Relaxed crystal structures

CuSbS3 (Cc), relaxed in r2SCAN+rVV10:
{"group": "Cc", "cell": {"a": 11.313, "b": 6.471, "c": 7.249, "beta": 121.7}, "sites": [["Sb", "4a", 0, 0.0924, 0], ["Cu", "4a", 0.3572, 0.0964, 0.0273], ["S", "4a", 0.1554, 0.0888, 0.4058], ["S", "4a", 0.4789, 0.0595, 0.3946], ["S", "4a", 0.7974, 0.0843, 0.3847]]}
